Relaxed structures from a DFT study of interstitial H near the interface of amorphous Al2O3 on amorphous In3GaZn2O8

They can include metastable forms and reference structures, such as a clean host or a free molecule. Learned potentials proposed many of the starting structures, and made any amorphous part.

A periodic cell (Al52Ga10HIn30O158Zn20, charge -1), relaxed in HSE06:
271
Lattice="11 0 0 0 11 0 0 0 26.1985" pbc="T T T"
O 0.326 10.104 0.196
O 9.921 4.799 0.323
O 7.51 9.429 0.278
In 8.225 3.631 0.498
O 5.541 7.12 0.605
Zn 6.89 0.24 0.734
Zn 3.601 0.4 0.727
In 2.706 3.739 0.655
Ga 5.774 5.189 0.883
O 5.838 3.088 1.041
In 3.464 7.452 1.041
O 1.312 7.767 1.116
In 9.382 9.073 1.064
In 0.25 5.968 1.386
O 3.981 5.211 1.495
Zn 0.039 2.522 1.579
O 3.28 9.754 1.689
O 9.178 2.275 1.754
O 7.36 5.074 1.811
O 3.309 2.039 1.943
Zn 1.359 9.744 1.912
O 1.089 4.01 2.311
O 9.576 7.386 2.327
O 5.887 0.111 2.446
O 0.866 0.829 2.562
O 8.888 10.418 2.624
In 5.391 2.132 2.76
Zn 8.49 5.883 3.041
O 3.799 7.432 3.077
Ga 10.359 0.11 3.459
Ga 2.346 1.55 3.474
Zn 4.284 5.264 3.487
H 5.915 6.036 3.481
In 4.268 9.501 3.519
Zn 8.901 2.713 3.571
O 0.631 6.513 3.643
O 0.29 9.45 3.639
O 7.19 1.948 3.969
O 9.498 4.484 4.083
Ga 10.282 7.768 4.073
O 4.823 3.506 4.195
In 7.275 10.72 4.175
O 3.486 0.341 4.324
In 0.719 4.464 4.325
Zn 2.353 7.133 4.315
O 6.069 9.031 4.38
O 10.043 1.434 4.644
O 1.8 2.597 4.899
O 2.779 5.303 4.861
In 6.4 7.035 4.868
O 8.567 7.124 4.864
O 2.971 8.698 5.307
Zn 1.219 9.499 5.397
In 6.342 2.882 5.636
O 8.79 10.139 5.661
O 6.928 4.999 5.825
O 10.843 8.1 5.895
Zn 4.357 0.515 6.045
O 6.373 0.537 6.038
In 9.029 4.882 6.133
In 3.143 3.878 6.231
O 0.187 4.853 6.321
In 9.183 1.008 6.516
Zn 1.177 1.598 6.519
O 4.539 2.404 6.636
O 5.235 6.985 6.554
O 8.149 2.908 6.784
In 8.932 8.41 6.883
O 1.137 10.66 6.893
Zn 0.41 6.587 7.059
In 3.862 8.307 7.194
Zn 5.891 5.404 7.43
O 10.616 2.047 7.493
O 9.353 6.402 7.634
O 4.325 10.334 7.652
O 2.146 2.813 7.762
O 1.781 7.769 7.909
O 7.218 8.753 8.014
In 6.459 10.761 8.019
O 4.184 4.684 8.159
Ga 0.935 9.476 8.25
O 8.385 0.55 8.442
In 4.02 2.525 8.72
O 10.19 9.114 8.803
In 7.799 2.749 8.881
O 5.965 1.702 8.962
O 6.855 4.76 9.024
In 0.391 2.987 9.118
Zn 8.653 5.58 9.269
O 4.341 8.083 9.307
O 9.467 3.828 9.722
Zn 2.276 7.525 9.86
In 6.543 8.154 9.889
O 1.827 9.658 9.861
In 3.974 10.136 9.904
O 3.265 1.083 10.029
In 4.813 5.176 10.121
In 9.253 0.081 10.241
O 6.093 10.184 10.209
O 10.871 1.299 10.356
O 1.809 3.743 10.413
O 8.499 7.186 10.416
Ga 10.146 8.044 10.361
Zn 1.512 0.424 10.7
O 0.525 6.915 10.664
O 4.615 3.235 10.761
O 7.97 1.677 10.922
Zn 5.963 1.654 10.963
O 3.199 6.305 11.085
O 5.991 6.524 11.15
O 9.829 9.505 11.539
Ga 2.97 2.766 11.584
In 9.22 2.976 11.887
In 1.415 5.311 11.863
O 3.707 9.549 12.049
Zn 7.842 6.403 12.157
O 2.084 1.313 12.342
In 4.459 7.498 12.304
O 10.84 3.998 12.446
O 7.928 4.536 12.605
O 5.332 1.22 12.72
O 6.205 8.552 12.736
Zn 5.503 10.338 12.834
O 2.888 4.098 12.86
O 10.011 1.406 13.321
Ga 9.899 8.96 13.324
O 8.668 7.582 13.513
Ga 0.828 1.438 13.633
In 2.442 9.452 13.687
O 0.604 8.386 13.751
O 0.878 5.677 14.011
O 3.385 7.528 14.02
Ga 5.89 2.041 14.237
Al 10.953 4.222 14.171
O 5.666 3.882 14.256
Al 7.51 4.211 14.288
Zn 3.824 4.452 14.403
O 7.697 2.413 14.474
In 7.101 8.505 14.611
O 1.326 10.953 14.6
O 6.345 10.456 14.705
O 0.933 2.886 14.751
O 9.404 9.933 14.836
O 9.422 4.505 15.005
Al 0.728 7.088 14.959
In 9.129 1.082 15.227
O 7.256 5.695 15.353
O 3.035 9.37 15.745
O 4.024 5.758 15.921
Al 8.95 5.965 15.94
O 10.18 7.257 15.858
Al 3.611 7.618 15.87
O 5.596 7.666 15.947
O 5.238 1.567 15.953
O 1.894 6.869 16.226
Al 6.14 0.06 16.326
O 2.996 3.522 16.299
Al 9.743 8.962 16.318
Al 1.802 10.521 16.305
Al 5.745 5.841 16.396
Al 1.205 2.647 16.518
O 8.053 8.468 16.622
O 10.369 2.076 16.68
Al 2.343 5.184 16.721
O 7.825 0.401 16.802
O 2.022 1.147 16.906
Al 4.521 2.862 16.98
O 0.625 4.321 17.02
O 0.255 9.723 16.957
O 5.721 4.172 17.226
Al 9.77 3.588 17.405
O 5.467 9.83 17.392
O 8.872 5.16 17.51
Al 6.508 8.261 17.49
O 8.032 2.889 17.825
O 3.817 7.741 17.863
O 6.604 6.4 17.954
Al 7.256 4.459 18.104
O 2.554 10.259 18.215
Al 4.049 9.398 18.336
Al 7.896 1.239 18.357
O 4.17 2.033 18.467
O 2.509 5.304 18.472
Al 2.502 1.145 18.741
Al 0.805 9.642 18.702
O 1.405 2.605 18.826
Al 2.669 6.969 18.963
O 6.437 0.611 19.138
Al 1.073 4.391 19.137
O 10.179 3.517 19.189
O 1.295 8.015 19.16
O 6.787 8.539 19.233
O 10.129 9.122 19.3
O 9.309 0.913 19.372
O 10.997 5.782 19.422
O 0.765 0.248 19.57
Al 10.863 1.885 19.57
Al 7.179 6.812 19.69
O 7.484 4.756 19.852
Al 10.631 7.459 19.918
Al 5.04 1.54 19.971
Al 9.408 5.065 19.967
O 8.889 6.829 20.038
O 4.484 9.36 20.114
Al 6.332 9.991 20.274
Al 9.449 10.39 20.278
O 3.314 0.88 20.4
O 3.388 6.791 20.555
O 5.878 6.383 20.831
O 5.89 2.824 20.944
O 1.74 4.368 20.964
O 7.926 10.234 21.041
O 0.395 1.954 21.301
Al 6.094 4.625 21.29
Al 4.794 7.772 21.275
O 5.517 0.349 21.351
Al 0.914 0.24 21.497
O 2.01 9.845 21.525
Al 3.738 10.467 21.479
O 9.841 4.634 21.625
O 0.13 7.441 21.616
Al 2.901 5.522 21.671
O 10.364 10.456 21.752
O 6.15 8.776 21.911
Al 1.246 3.17 22.191
O 4.325 4.575 22.179
Al 6.49 1.629 22.296
Al 1.65 8.195 22.382
O 3.6 8.345 22.544
O 8.133 2.257 22.645
Al 0.096 5.781 22.562
Al 7.501 9.597 22.631
O 7.165 4.861 22.753
O 1.879 6.374 22.823
Al 8.787 4.066 22.927
O 2.692 2.45 22.983
O 3.908 10.932 23.279
O 0.978 0.455 23.42
O 6.918 0.055 23.505
Al 4.107 3.384 23.475
O 0.587 4.152 23.452
O 8.916 8.943 23.465
Al 10.393 10.046 23.451
O 5.535 2.349 23.624
O 9.768 5.966 23.722
O 0.698 8.852 23.843
Al 2.603 0.909 23.87
O 4.975 6.464 24
Al 6.507 5.742 24.157
Al 4.089 7.913 24.169
Al 8.616 1.665 24.288
Al 5.348 10.779 24.307
Al 9.182 7.418 24.396
O 9.311 3.348 24.491
O 9.803 0.366 24.573
O 7.497 7.086 24.827
O 5.337 9.078 24.795
O 4 3.352 25.24
Al 10.963 4.065 25.175
O 2.776 8.071 25.314
Al 0.486 0.681 25.372
O 6.5 4.502 25.409
O 2.304 0.68 25.543
Al 5.7 2.575 25.505
Al 0.969 8.45 25.602
O 7.474 1.82 25.651
O 5.182 0.731 25.785
O 10.204 7.838 25.756
Al 6.492 8.183 25.808
O 0.398 2.391 25.863
O 1.369 5.013 25.958

A periodic cell (Al52Ga10HIn30O158Zn20, net moment 1 μB), relaxed in HSE06:
271
Lattice="11 0 0 0 11 0 0 0 26.1985" pbc="T T T"
O 0.352 10.105 0.195
O 10.087 4.785 0.297
O 7.517 9.431 0.262
In 8.279 3.639 0.455
O 5.586 7.12 0.633
Zn 3.609 0.378 0.732
In 2.789 3.702 0.717
Zn 6.876 0.219 0.75
Ga 5.813 5.189 0.882
O 5.803 3.117 1.044
In 3.51 7.476 1.063
O 1.341 7.745 1.117
In 9.381 9.114 1.065
Zn 0.081 2.557 1.539
O 3.997 5.237 1.473
In 0.141 6.099 1.483
O 9.223 2.337 1.748
O 7.45 5.096 1.742
O 3.283 9.74 1.71
Zn 1.36 9.759 1.919
O 3.32 2.017 1.963
O 1.137 4.11 2.202
O 9.558 7.405 2.332
O 5.881 0.112 2.458
O 0.864 0.863 2.549
O 8.883 10.455 2.611
In 5.418 2.134 2.764
Zn 8.43 5.897 3.117
O 3.82 7.417 3.103
Ga 10.359 0.135 3.449
Ga 2.347 1.54 3.493
Zn 4.309 5.293 3.487
H 5.984 6.053 3.46
Zn 8.914 2.722 3.575
O 0.283 9.471 3.632
In 4.257 9.501 3.559
O 0.614 6.542 3.653
O 7.208 1.953 3.972
O 9.529 4.492 4.082
Ga 10.258 7.8 4.1
O 4.872 3.543 4.154
In 7.27 10.732 4.201
O 3.466 0.337 4.348
In 0.741 4.478 4.296
Zn 2.354 7.138 4.334
O 6.064 9.043 4.402
O 10.047 1.442 4.649
O 2.779 5.3 4.837
O 8.563 7.14 4.834
O 1.784 2.628 4.874
In 6.398 7.051 4.891
O 2.951 8.713 5.307
Zn 1.206 9.525 5.407
In 6.334 2.907 5.632
O 8.782 10.145 5.672
O 6.958 5.026 5.827
O 10.833 8.123 5.902
O 6.356 0.559 6.041
Zn 4.344 0.55 6.065
In 9.064 4.842 6.159
In 3.096 3.948 6.296
O 0.232 4.877 6.303
In 9.191 1.012 6.531
Zn 1.154 1.634 6.51
O 5.168 6.951 6.522
O 4.513 2.452 6.61
O 8.132 2.908 6.782
In 8.94 8.426 6.922
O 1.081 10.694 6.896
Zn 0.408 6.606 7.066
In 3.857 8.318 7.202
Zn 5.89 5.411 7.427
O 10.591 2.143 7.456
O 9.361 6.393 7.627
O 4.314 10.345 7.649
O 2.135 2.807 7.773
O 1.779 7.79 7.902
O 7.186 8.736 7.993
In 6.456 10.763 8.017
O 4.166 4.697 8.156
Ga 0.925 9.494 8.253
O 8.388 0.546 8.447
In 4.018 2.522 8.716
O 10.182 9.098 8.791
In 7.788 2.756 8.885
O 5.959 1.705 8.95
O 6.842 4.768 9.016
In 0.374 2.989 9.133
Zn 8.642 5.585 9.27
O 4.342 8.09 9.304
O 9.448 3.832 9.73
Zn 2.264 7.537 9.863
In 6.537 8.157 9.892
O 1.822 9.66 9.859
In 3.974 10.138 9.911
O 3.267 1.082 10.027
In 4.795 5.184 10.123
O 6.1 10.19 10.195
In 9.227 0.093 10.271
O 10.871 1.277 10.314
O 1.799 3.752 10.412
O 8.488 7.193 10.41
Ga 10.137 8.047 10.363
Zn 1.512 0.425 10.699
O 0.515 6.917 10.659
O 4.604 3.24 10.75
O 7.953 1.691 10.925
Zn 5.945 1.657 10.96
O 3.188 6.316 11.082
O 5.982 6.524 11.148
O 9.821 9.508 11.537
Ga 2.961 2.775 11.581
In 9.191 2.993 11.907
In 1.404 5.318 11.865
O 3.704 9.55 12.047
Zn 7.83 6.414 12.159
O 2.072 1.323 12.334
In 4.455 7.499 12.306
O 10.828 4 12.444
O 7.914 4.551 12.617
O 5.324 1.222 12.719
O 6.203 8.554 12.728
Zn 5.495 10.339 12.845
O 2.884 4.109 12.854
O 10 1.404 13.309
Ga 9.895 8.962 13.326
O 8.663 7.585 13.511
Ga 0.816 1.44 13.627
In 2.435 9.45 13.685
O 0.598 8.384 13.752
O 0.871 5.676 14.013
O 3.381 7.527 14.02
Ga 5.884 2.044 14.234
Al 10.943 4.225 14.17
O 5.66 3.884 14.265
Al 7.501 4.215 14.299
Zn 3.82 4.458 14.397
O 7.693 2.416 14.466
In 7.096 8.5 14.61
O 1.319 10.955 14.592
O 0.92 2.887 14.749
O 6.338 10.45 14.704
O 9.398 9.935 14.836
O 9.419 4.502 15.02
Al 0.722 7.088 14.961
In 9.121 1.08 15.223
O 7.255 5.695 15.368
O 3.029 9.37 15.744
O 5.234 1.565 15.949
O 4.02 5.758 15.921
O 10.175 7.255 15.863
Al 3.607 7.618 15.869
Al 8.947 5.963 15.956
O 5.591 7.666 15.951
O 1.89 6.866 16.228
Al 6.133 0.057 16.321
O 2.989 3.518 16.295
Al 9.736 8.961 16.317
Al 1.793 10.52 16.296
Al 5.739 5.841 16.402
Al 1.198 2.641 16.511
O 8.049 8.466 16.623
O 10.362 2.069 16.682
Al 2.347 5.182 16.716
O 7.816 0.4 16.801
O 2.017 1.143 16.903
Al 4.516 2.86 16.973
O 0.623 4.311 17.043
O 0.251 9.721 16.954
O 5.712 4.171 17.231
Al 9.76 3.577 17.41
O 5.466 9.832 17.398
O 8.871 5.156 17.528
Al 6.505 8.262 17.491
O 8.024 2.884 17.829
O 3.816 7.741 17.863
O 6.6 6.399 17.961
Al 7.248 4.455 18.106
O 2.552 10.257 18.219
Al 4.046 9.397 18.337
Al 7.894 1.232 18.355
O 4.168 2.024 18.46
O 2.511 5.3 18.468
Al 2.502 1.136 18.731
Al 0.8 9.631 18.693
O 1.401 2.588 18.834
Al 2.666 6.965 18.953
Al 1.068 4.38 19.11
O 6.439 0.606 19.153
O 10.171 3.505 19.199
O 1.29 8.007 19.157
O 6.787 8.539 19.238
O 10.124 9.109 19.298
O 9.305 0.902 19.373
O 10.997 5.768 19.438
O 0.757 0.226 19.576
Al 10.86 1.869 19.566
Al 7.179 6.814 19.689
O 7.472 4.746 19.858
Al 10.632 7.45 19.918
Al 5.035 1.535 19.961
Al 9.403 5.059 19.964
O 8.887 6.821 20.043
O 4.486 9.358 20.122
Al 6.339 9.989 20.276
Al 9.451 10.378 20.277
O 3.313 0.876 20.399
O 3.385 6.793 20.549
O 5.88 6.388 20.838
O 5.873 2.82 20.947
O 1.756 4.352 20.944
O 7.931 10.227 21.052
O 0.396 1.929 21.302
Al 6.083 4.627 21.274
Al 4.792 7.776 21.267
O 5.513 0.344 21.361
Al 0.919 0.214 21.486
O 2.026 9.832 21.544
Al 3.745 10.471 21.478
O 9.805 4.642 21.645
O 0.142 7.424 21.617
Al 2.904 5.516 21.651
O 10.371 10.433 21.754
O 6.146 8.778 21.93
Al 1.292 3.135 22.148
O 4.328 4.58 22.179
Al 6.463 1.623 22.281
Al 1.663 8.171 22.388
O 8.124 2.202 22.617
Al 0.103 5.764 22.55
O 3.604 8.302 22.56
Al 7.513 9.581 22.638
O 7.16 4.829 22.743
O 1.885 6.339 22.829
Al 8.729 3.951 22.855
O 2.721 2.424 22.972
O 3.922 10.91 23.291
O 0.986 0.434 23.436
O 0.605 4.099 23.404
Al 10.405 10.023 23.448
O 6.949 0.055 23.534
Al 4.117 3.384 23.468
O 8.929 8.92 23.473
O 5.547 2.351 23.636
O 9.902 5.964 23.819
Al 2.616 0.892 23.873
O 0.705 8.826 23.855
O 4.996 6.435 24.061
Al 6.535 5.721 24.156
Al 4.109 7.889 24.179
Al 8.555 1.579 24.277
Al 5.362 10.761 24.318
Al 9.228 7.407 24.415
O 9.253 3.324 24.467
O 9.796 0.339 24.571
O 7.535 7.059 24.826
O 5.354 9.06 24.803
Al 10.895 4.006 25.043
O 3.995 3.375 25.237
Al 0.491 0.676 25.349
O 2.794 8.046 25.329
O 6.542 4.478 25.409
Al 5.708 2.579 25.513
O 2.314 0.705 25.555
Al 0.987 8.449 25.61
O 7.473 1.809 25.678
O 5.183 0.729 25.789
O 0.371 2.39 25.812
O 1.371 4.954 25.838
O 10.216 7.84 25.805
Al 6.521 8.161 25.799

A periodic cell (Al52Ga10In30O158Zn20), relaxed in r2SCAN:
270
Lattice="11 0 0 0 11 0 0 0 26.1985" pbc="T T T"
O 0.383 10.131 0.223
O 7.541 9.412 0.285
O 9.828 4.785 0.41
In 2.552 3.703 0.506
In 8.136 3.615 0.6
O 5.59 7.091 0.648
Zn 6.916 0.214 0.747
Zn 3.612 0.363 0.759
Ga 5.719 5.16 0.892
O 5.859 3.058 1.045
In 3.517 7.425 1.104
In 9.433 9.144 1.072
O 1.388 7.802 1.198
O 3.89 5.18 1.405
In 0.213 6.036 1.378
Zn 10.976 2.631 1.55
O 3.322 9.687 1.733
O 9.156 2.235 1.784
O 3.294 2.044 1.904
Zn 1.383 9.772 1.947
O 7.183 5.061 2.038
O 1.092 4.052 2.287
O 9.58 7.413 2.334
O 5.883 0.068 2.454
O 0.865 0.86 2.535
O 8.878 10.47 2.617
In 5.341 2.096 2.751
Zn 8.482 5.937 3.019
O 4.074 7.243 3.2
Ga 10.358 0.178 3.433
Ga 2.328 1.602 3.449
Zn 4.061 5.144 3.379
In 4.319 9.532 3.548
Zn 8.876 2.761 3.585
O 0.271 9.498 3.636
O 0.67 6.572 3.655
O 7.168 1.974 3.947
O 4.82 3.569 4.12
O 9.494 4.526 4.062
Ga 10.297 7.805 4.072
In 7.295 10.754 4.166
O 3.541 0.425 4.275
In 0.696 4.491 4.308
Zn 2.42 7.151 4.309
O 6.13 9.005 4.358
O 10.036 1.49 4.638
O 8.56 7.131 4.842
O 1.773 2.621 4.893
O 2.715 5.307 4.862
In 6.408 7.078 4.926
O 2.968 8.774 5.226
Zn 1.195 9.544 5.381
In 6.281 2.927 5.591
O 6.854 5.104 5.694
O 8.787 10.168 5.65
O 10.834 8.133 5.896
Zn 4.3 0.578 6.044
O 6.328 0.555 6.004
In 9.01 4.931 6.112
In 3.037 3.955 6.316
O 0.195 4.873 6.333
In 9.144 1.058 6.495
Zn 1.111 1.63 6.486
O 5.056 6.926 6.458
O 4.487 2.469 6.6
O 8.082 2.995 6.738
In 8.935 8.46 6.908
O 1.096 10.699 6.88
Zn 0.41 6.611 7.045
In 3.82 8.352 7.179
Zn 5.821 5.422 7.386
O 10.557 2.141 7.458
O 9.332 6.428 7.617
O 4.266 10.381 7.63
O 2.102 2.773 7.779
O 1.764 7.809 7.881
O 7.131 8.716 7.939
In 6.424 10.765 7.986
O 4.121 4.708 8.153
Ga 0.91 9.514 8.245
O 8.358 0.563 8.402
In 3.993 2.523 8.718
O 10.155 9.139 8.791
O 5.938 1.709 8.924
In 7.768 2.77 8.863
O 6.817 4.802 8.944
In 0.363 3.01 9.127
Zn 8.63 5.596 9.251
O 4.327 8.096 9.283
O 9.425 3.852 9.713
Zn 2.273 7.537 9.847
In 6.536 8.16 9.888
O 1.8 9.665 9.86
In 3.959 10.146 9.923
O 3.242 1.094 10.054
In 4.793 5.178 10.12
In 9.215 0.068 10.222
O 6.104 10.209 10.167
O 10.835 1.306 10.335
O 1.835 3.729 10.4
O 8.488 7.201 10.388
Ga 10.146 8.044 10.354
O 0.521 6.897 10.608
Zn 1.468 0.425 10.702
O 4.63 3.226 10.748
Zn 5.947 1.635 10.946
O 7.935 1.671 10.894
O 3.19 6.32 11.075
O 5.999 6.51 11.145
O 9.844 9.507 11.525
Ga 2.985 2.724 11.583
In 1.427 5.3 11.85
In 9.201 2.953 11.886
O 3.722 9.544 12.034
Zn 7.853 6.392 12.135
O 2.07 1.277 12.346
In 4.478 7.486 12.318
O 10.843 3.978 12.41
O 7.904 4.528 12.565
O 5.293 1.218 12.704
O 6.237 8.57 12.688
O 2.902 4.072 12.849
Zn 5.507 10.34 12.847
O 9.989 1.371 13.293
Ga 9.909 8.955 13.312
O 8.688 7.558 13.48
Ga 0.803 1.415 13.628
O 0.615 8.369 13.72
In 2.443 9.466 13.674
O 0.896 5.657 13.995
O 3.382 7.521 14.018
Al 10.949 4.212 14.139
Ga 5.873 2.048 14.218
O 5.661 3.891 14.238
Al 7.511 4.215 14.263
O 7.69 2.408 14.442
Zn 3.819 4.465 14.393
In 7.12 8.482 14.595
O 1.29 10.938 14.611
O 0.917 2.872 14.735
O 6.344 10.438 14.692
O 9.398 9.909 14.83
O 9.412 4.505 14.949
Al 0.739 7.076 14.939
In 9.115 1.065 15.222
O 7.258 5.701 15.334
O 3.04 9.37 15.736
O 10.189 7.239 15.839
O 5.231 1.556 15.936
O 4.027 5.748 15.917
Al 8.958 5.945 15.926
Al 3.618 7.615 15.871
O 5.6 7.661 15.943
O 1.895 6.862 16.221
Al 6.13 0.046 16.313
O 2.99 3.507 16.293
Al 9.751 8.941 16.319
Al 1.8 10.508 16.311
Al 5.753 5.83 16.391
Al 1.205 2.631 16.498
O 8.063 8.448 16.623
O 10.369 2.055 16.683
Al 2.343 5.173 16.716
O 7.817 0.379 16.801
O 2.025 1.135 16.91
Al 4.52 2.848 16.973
O 0.621 4.297 17.038
O 0.258 9.703 16.971
O 5.729 4.155 17.215
Al 9.774 3.557 17.438
O 5.471 9.821 17.396
O 8.874 5.129 17.491
Al 6.519 8.253 17.491
O 8.034 2.857 17.842
O 3.825 7.731 17.861
O 6.611 6.384 17.958
Al 7.262 4.434 18.107
O 2.563 10.241 18.224
Al 7.904 1.203 18.367
Al 4.062 9.385 18.355
O 4.186 2.012 18.467
O 2.521 5.288 18.469
Al 2.514 1.127 18.745
Al 0.813 9.615 18.715
O 1.412 2.58 18.853
Al 2.69 6.951 18.968
Al 1.093 4.369 19.145
O 6.453 0.573 19.164
O 10.175 3.494 19.228
O 1.311 7.991 19.186
O 6.812 8.528 19.237
O 10.143 9.095 19.333
O 9.318 0.884 19.389
O 0.011 5.754 19.46
O 0.775 0.217 19.593
Al 10.871 1.857 19.589
Al 7.195 6.801 19.692
O 7.502 4.722 19.862
Al 5.055 1.512 19.975
Al 9.419 5.048 20.009
Al 10.649 7.436 19.954
O 8.9 6.811 20.064
O 4.505 9.326 20.134
Al 6.361 9.961 20.298
Al 9.466 10.365 20.311
O 3.329 0.852 20.408
O 3.417 6.769 20.555
O 5.904 6.357 20.841
O 5.914 2.78 20.962
O 1.772 4.335 20.961
O 7.947 10.21 21.084
O 0.399 1.925 21.325
Al 6.107 4.595 21.283
Al 4.819 7.745 21.288
O 5.521 0.305 21.372
Al 0.934 0.209 21.507
Al 3.76 10.44 21.496
O 2.034 9.815 21.556
O 9.811 4.668 21.702
Al 2.934 5.494 21.66
O 0.146 7.403 21.663
O 10.386 10.428 21.79
O 6.19 8.728 21.939
Al 1.303 3.122 22.187
O 4.358 4.55 22.168
Al 6.494 1.554 22.31
Al 1.684 8.164 22.416
O 8.16 2.139 22.632
Al 0.167 5.741 22.607
O 3.638 8.303 22.573
Al 7.547 9.54 22.67
Al 8.736 3.873 22.844
O 7.185 4.79 22.762
O 1.941 6.343 22.836
O 2.75 2.389 22.962
O 3.935 10.879 23.314
O 0.65 4.099 23.435
O 6.936 0.002 23.54
O 0.999 0.433 23.457
Al 4.142 3.355 23.459
O 8.979 8.909 23.525
Al 10.454 10.046 23.499
O 5.578 2.329 23.641
Al 2.635 0.872 23.887
O 0.745 8.827 23.889
O 10.067 5.942 23.984
O 5.03 6.404 24.047
Al 6.573 5.698 24.175
Al 4.128 7.85 24.195
Al 8.633 1.629 24.33
Al 5.371 10.706 24.343
O 9.296 3.341 24.457
Al 9.289 7.394 24.473
O 9.839 0.365 24.638
O 7.584 7.032 24.849
O 5.382 9.011 24.822
Al 10.841 4.265 25.088
O 4.011 3.342 25.227
Al 0.521 0.742 25.416
O 2.831 8.047 25.357
Al 5.696 2.525 25.513
O 6.542 4.489 25.461
O 2.34 0.712 25.575
Al 1.045 8.447 25.645
O 7.482 1.786 25.678
O 5.19 0.688 25.808
Al 6.552 8.131 25.827
O 0.471 2.494 25.868
O 1.271 5.143 25.919
O 10.277 7.836 25.859
